Relaxed structures: I4/mcm BaTe2(112) on I4/mmm Nd2O2Te(101)

2 cells of BaTe2(112) on 5 of Nd2O2Te(101), with [1-31] along [1-5-1]; the film is strained by −0.5% and −0.8% in the plane and +0.6% along its normal. The learned potential PET-MAD placed the film on the substrate, for up to three pairs of terminations. DFT then relaxed up to 6 Å on each side of the interface, with the rest of the substrate held and the rest of the film rigid, and the same atoms of each slab alone.

The interface (28 Ba, 50 Nd, 50 O and 81 Te atoms), relaxed in r2SCAN+rVV10:
209
Lattice="-10.114 -6.7419 0 10.114 -6.7419 0 0 0 56" pbc="T T F"
Nd 0 -13.063 7.066
Nd -6.068 -6.321 7.066
Nd -2.023 -6.321 7.066
Nd 2.023 -6.321 7.066
Nd 6.069 -6.321 7.066
O -2.023 -12.048 7.205
O 2.023 -12.048 7.205
O -4.046 -5.306 7.205
O 0 -5.306 7.205
O 4.046 -5.306 7.205
Te -4.045 -8.752 8.146
Te 0.001 -8.752 8.146
Te 4.046 -8.752 8.146
Te -2.022 -2.011 8.146
Te 2.023 -2.011 8.146
O 0.001 -12.372 9.188
O -6.068 -5.63 9.188
O -2.022 -5.63 9.188
O 2.023 -5.63 9.188
O 6.069 -5.63 9.188
Nd -2.023 -11.19 9.461
Nd 2.023 -11.19 9.461
Nd -4.045 -4.448 9.461
Nd 0 -4.448 9.461
Nd 4.046 -4.448 9.461
Nd -6.069 -7.361 10.83
Nd -2.023 -7.361 10.83
Nd 2.023 -7.361 10.83
Nd 6.068 -7.361 10.83
Nd 0 -0.619 10.83
O -8.091 -6.175 11.138
O -4.045 -6.175 11.138
O 0 -6.175 11.138
O 4.046 -6.175 11.138
O 8.091 -6.175 11.138
Te -4.046 -9.842 12.156
Te 0 -9.842 12.156
Te 4.046 -9.842 12.156
Te -2.023 -3.1 12.156
Te 2.023 -3.1 12.156
O -6.068 -6.775 13.121
O -2.023 -6.775 13.121
O 2.023 -6.775 13.121
O 6.068 -6.775 13.121
O 0 -0.033 13.121
Nd -8.091 -5.663 13.47
Nd -4.046 -5.663 13.47
Nd 0 -5.663 13.47
Nd 4.046 -5.663 13.47
Nd 8.091 -5.663 13.47
Nd -6.068 -8.493 14.701
Nd -2.023 -8.493 14.701
Nd 2.023 -8.493 14.701
Nd 6.068 -8.493 14.701
Nd 0 -1.751 14.701
O -8.091 -7.382 15.05
O -4.046 -7.382 15.05
O 0 -7.382 15.05
O 4.046 -7.382 15.05
O 8.091 -7.382 15.05
Te 0 -11.056 16.015
Te -6.068 -4.314 16.015
Te -2.023 -4.314 16.015
Te 2.023 -4.314 16.015
Te 6.068 -4.314 16.015
O -6.068 -7.989 16.98
O -2.023 -7.989 16.98
O 2.023 -7.989 16.98
O 6.068 -7.989 16.98
O 0 -1.247 16.98
Nd -8.091 -6.877 17.33
Nd -4.046 -6.877 17.33
Nd 0 -6.877 17.33
Nd 4.046 -6.877 17.33
Nd 8.091 -6.877 17.33
Nd -2.023 -9.707 18.56
Nd 2.023 -9.707 18.56
Nd -4.046 -2.965 18.56
Nd 0 -2.965 18.56
Nd 4.046 -2.965 18.56
O -4.046 -8.596 18.91
O 0 -8.596 18.91
O 4.046 -8.596 18.91
O -2.023 -1.854 18.91
O 2.023 -1.854 18.91
Te 0 -12.27 19.874
Te -6.068 -5.528 19.874
Te -2.023 -5.528 19.874
Te 2.023 -5.528 19.874
Te 6.068 -5.528 19.874
O -6.071 -9.188 20.83
O -2.027 -9.178 20.846
O -0.001 -2.455 20.844
O 2.026 -9.216 20.851
O 6.071 -9.209 20.865
Nd 0.007 -8.062 21.14
Nd -8.091 -8.041 21.144
Nd -4.057 -8.036 21.133
Nd 4.044 -8.07 21.178
Nd 8.094 -8.061 21.158
Nd -2.07 -10.893 22.508
Nd 2.008 -10.869 22.549
Nd 0.04 -4.156 22.498
Nd 4.049 -4.14 22.499
Nd -4.037 -4.108 22.571
O -0.026 -9.782 22.72
O -4.055 -9.725 22.715
O 2.026 -2.996 22.732
O 4.034 -9.755 22.808
O -1.988 -3.028 22.767
Te -6.047 -6.58 23.612
Te 1.974 -6.697 23.669
Te 0.04 -13.368 23.798
Te 6.094 -6.697 23.776
Te -2.027 -6.526 23.981
O -2.097 -10.158 24.727
O 4.058 -3.398 24.674
Nd -0.127 -9.013 24.828
O 0.083 -3.53 24.806
O 1.934 -10.206 24.906
Nd -4.109 -8.968 24.86
O -4 -3.454 24.898
Nd -1.904 -2.277 24.884
Nd 2.088 -2.268 24.883
Nd 4.025 -9.11 24.992
Ba 0.704 -5.162 26.861
Ba -3.768 -5.148 27.013
Ba 1.377 -11.823 27.055
Te -6.237 -7.574 27.106
Ba 6.484 -5.289 27.307
Te 3.573 -7.109 27.384
Te -2.742 -8.466 27.843
Te 0.211 -1.589 27.788
Te 0.046 -8.442 27.927
Te -2.568 -1.833 27.945
Te 3.933 -9.657 28.466
Te 3.67 -3.266 28.497
Te -1.254 -11.512 29.917
Te -1.378 -4.805 29.891
Te -4.933 -5.749 30.7
Te -7.718 -5.903 30.858
Te 5.259 -5.828 30.897
Ba 1.294 -9.284 31.013
Ba -3.838 -9.21 31.009
Te 2.466 -5.891 31.024
Ba 1.235 -2.56 30.959
Ba 6.332 -9.214 31.084
Te -1.203 -6.804 31.855
Te 8.911 -6.804 31.855
Te -6.38 -8.561 33.359
Te 3.734 -8.561 33.359
Te -2.652 -9.652 34.319
Te 0.123 -9.528 34.273
Ba -3.805 -6.253 34.279
Ba 6.309 -6.253 34.279
Ba -8.832 -6.18 34.313
Ba 1.282 -6.18 34.313
Te -2.652 -2.91 34.319
Te 0.123 -2.786 34.273
Te 3.854 -10.614 35.235
Te 3.854 -3.872 35.235
Te -1.323 -12.37 36.739
Te -1.323 -5.628 36.739
Ba 1.252 -10.063 37.659
Ba -3.775 -9.989 37.693
Te -7.709 -6.72 37.699
Te 2.405 -6.72 37.699
Te -4.934 -6.596 37.653
Te 5.18 -6.596 37.653
Ba 1.252 -3.321 37.659
Ba -3.775 -3.247 37.693
Te -1.203 -7.681 38.615
Te -1.203 -0.94 38.615
Te 3.734 -9.438 40.119
Te 3.734 -2.696 40.119
Te 0.123 -10.405 41.033
Ba -3.805 -7.131 41.039
Ba 6.309 -7.131 41.039
Te 0.123 -3.664 41.033
Te -2.652 -10.53 41.079
Ba -8.832 -7.057 41.074
Ba 1.282 -7.057 41.074
Te -2.652 -3.788 41.079
Te -6.26 -4.749 41.995
Te 3.854 -4.749 41.995
Te -1.323 -6.506 43.499
Te 8.791 -6.506 43.499
Ba 1.243 -10.919 44.408
Te -7.708 -7.567 44.442
Te 2.406 -7.567 44.442
Te -4.934 -7.515 44.397
Te 5.18 -7.515 44.397
Ba 1.243 -4.178 44.408
Ba -3.771 -10.891 44.478
Ba -3.771 -4.149 44.478
Te -1.21 -8.553 45.392
Te -1.21 -1.811 45.392
Te 3.74 -10.358 46.933
Te 3.74 -3.616 46.933
Ba -3.845 -7.926 47.686
Ba 6.269 -7.926 47.686
Ba 1.319 -7.817 47.718
Ba 1.319 -1.075 47.718
Te 0.1 -11.211 47.798
Te 0.1 -4.469 47.798
Te -2.69 -11.342 47.917
Te -2.69 -4.6 47.917
Te -6.265 -5.678 48.785
Te 3.848 -5.678 48.785

The strained slab of I4/mcm BaTe2(112) alone (28 Ba and 56 Te atoms), relaxed in r2SCAN+rVV10:
84
Lattice="-10.114 -6.7419 0 10.114 -6.7419 0 0 0 35.84" pbc="T T F"
Te -6.391 -7.609 6.843
Te 3.723 -7.609 6.843
Te 0.164 -8.655 7.687
Te 0.164 -1.913 7.687
Ba 1.301 -12.085 7.902
Te -2.623 -8.852 7.854
Ba -3.833 -5.497 7.864
Ba 6.281 -5.497 7.864
Ba 1.301 -5.343 7.902
Te -2.623 -2.11 7.855
Te 3.864 -9.692 8.687
Te 3.864 -2.951 8.687
Te -1.342 -11.486 10.204
Te -1.343 -4.744 10.204
Ba 1.235 -9.145 11.092
Ba 1.235 -2.403 11.092
Ba -3.776 -9.112 11.184
Ba 6.338 -9.112 11.184
Te -7.724 -5.79 11.208
Te 2.39 -5.791 11.208
Te -4.94 -5.718 11.151
Te 5.174 -5.718 11.151
Te -1.208 -6.796 12.099
Te 8.906 -6.796 12.099
Te -6.385 -8.553 13.603
Te 3.729 -8.553 13.603
Te 0.118 -9.52 14.517
Ba -3.81 -6.246 14.523
Ba 6.304 -6.246 14.523
Te 0.118 -2.778 14.517
Te -2.657 -9.645 14.563
Ba -8.837 -6.172 14.557
Ba 1.277 -6.172 14.557
Te -2.657 -2.903 14.563
Te 3.849 -10.606 15.479
Te 3.849 -3.864 15.479
Te -1.328 -12.363 16.983
Te -1.328 -5.621 16.983
Ba 1.247 -10.055 17.903
Ba -3.78 -9.982 17.937
Te -7.714 -6.713 17.943
Te 2.4 -6.713 17.943
Te -4.939 -6.588 17.897
Te 5.175 -6.588 17.897
Ba 1.247 -3.314 17.903
Ba -3.78 -3.24 17.937
Te -1.208 -7.674 18.859
Te -1.208 -0.932 18.859
Te 3.729 -9.431 20.363
Te 3.729 -2.689 20.363
Te -2.657 -10.522 21.323
Te 0.118 -10.398 21.277
Ba -3.81 -7.123 21.283
Ba 6.304 -7.123 21.283
Ba -8.837 -7.05 21.317
Ba 1.277 -7.05 21.317
Te -2.657 -3.78 21.323
Te 0.118 -3.656 21.277
Te -6.265 -4.742 22.239
Te 3.849 -4.742 22.239
Te -1.328 -6.498 23.743
Te 8.786 -6.498 23.743
Te -4.939 -7.507 24.641
Te 5.175 -7.507 24.641
Ba -3.776 -10.883 24.722
Ba 1.238 -10.912 24.652
Te -7.713 -7.56 24.686
Te 2.4 -7.56 24.686
Ba 1.237 -4.17 24.652
Ba -3.776 -4.141 24.722
Te -1.215 -8.545 25.636
Te -1.215 -1.803 25.636
Te 3.735 -10.35 27.177
Te 3.735 -3.608 27.177
Ba -3.85 -7.918 27.93
Ba 6.264 -7.918 27.93
Te 0.095 -11.204 28.042
Ba 1.313 -7.809 27.962
Te 0.095 -4.462 28.042
Ba 1.313 -1.067 27.962
Te -2.695 -11.335 28.161
Te -2.695 -4.593 28.161
Te -6.27 -5.671 29.029
Te 3.843 -5.671 29.029
